Relaxed crystal structures

Mn4RhIr (P4/mmm), relaxed in r2SCAN:
{"group": "P4/mmm", "cell": {"a": 3.124, "c": 8.636}, "sites": [["Mn", "2g", 0, 0, 0.3289], ["Mn", "2h", 0.5, 0.5, 0.1687], ["Rh", "1a", 0, 0, 0], ["Ir", "1d", 0.5, 0.5, 0.5]]}

Mn2RhSi (I-4m2), relaxed in r2SCAN:
{"group": "I-4m2", "cell": {"a": 3.853, "c": 7.102}, "sites": [["Si", "2a", 0, 0, 0], ["Mn", "2b", 0, 0, 0.5], ["Rh", "2c", 0, 0.5, 0.25], ["Mn", "2d", 0, 0.5, 0.75]]}

Mn2IrSi (I-4m2), relaxed in r2SCAN:
{"group": "I-4m2", "cell": {"a": 3.867, "c": 7.064}, "sites": [["Si", "2a", 0, 0, 0], ["Mn", "2b", 0, 0, 0.5], ["Ir", "2c", 0, 0.5, 0.25], ["Mn", "2d", 0, 0.5, 0.75]]}

Mn4Rh2GaSi (P-4m2), relaxed in r2SCAN:
{"group": "P-4m2", "cell": {"a": 3.84, "c": 7.283}, "sites": [["Si", "1a", 0, 0, 0], ["Ga", "1c", 0.5, 0.5, 0.5], ["Mn", "1b", 0.5, 0.5, 0], ["Mn", "1d", 0, 0, 0.5], ["Rh", "2g", 0, 0.5, 0.2407], ["Mn", "2g", 0, 0.5, 0.7537]]}

Mn4NiRhGaSi (Pmm2), relaxed in r2SCAN:
{"group": "Pmm2", "cell": {"a": 3.86, "b": 3.786, "c": 7.035}, "sites": [["Si", "1a", 0, 0, 0], ["Ga", "1d", 0.5, 0.5, 0.5214], ["Mn", "1d", 0.5, 0.5, 0.0015], ["Mn", "1a", 0, 0, 0.5192], ["Rh", "1b", 0, 0.5, 0.25], ["Ni", "1c", 0.5, 0, 0.7685], ["Mn", "1c", 0.5, 0, 0.258], ["Mn", "1b", 0, 0.5, 0.7691]]}

Mn4NiRhAlGe (Pmm2), relaxed in r2SCAN:
{"group": "Pmm2", "cell": {"a": 3.839, "b": 3.854, "c": 7.261}, "sites": [["Ge", "1a", 0, 0, 0], ["Al", "1d", 0.5, 0.5, 0.518], ["Mn", "1d", 0.5, 0.5, 0.0045], ["Mn", "1a", 0, 0, 0.5187], ["Rh", "1b", 0, 0.5, 0.266], ["Ni", "1c", 0.5, 0, 0.7579], ["Mn", "1c", 0.5, 0, 0.2631], ["Mn", "1b", 0, 0.5, 0.7607]]}
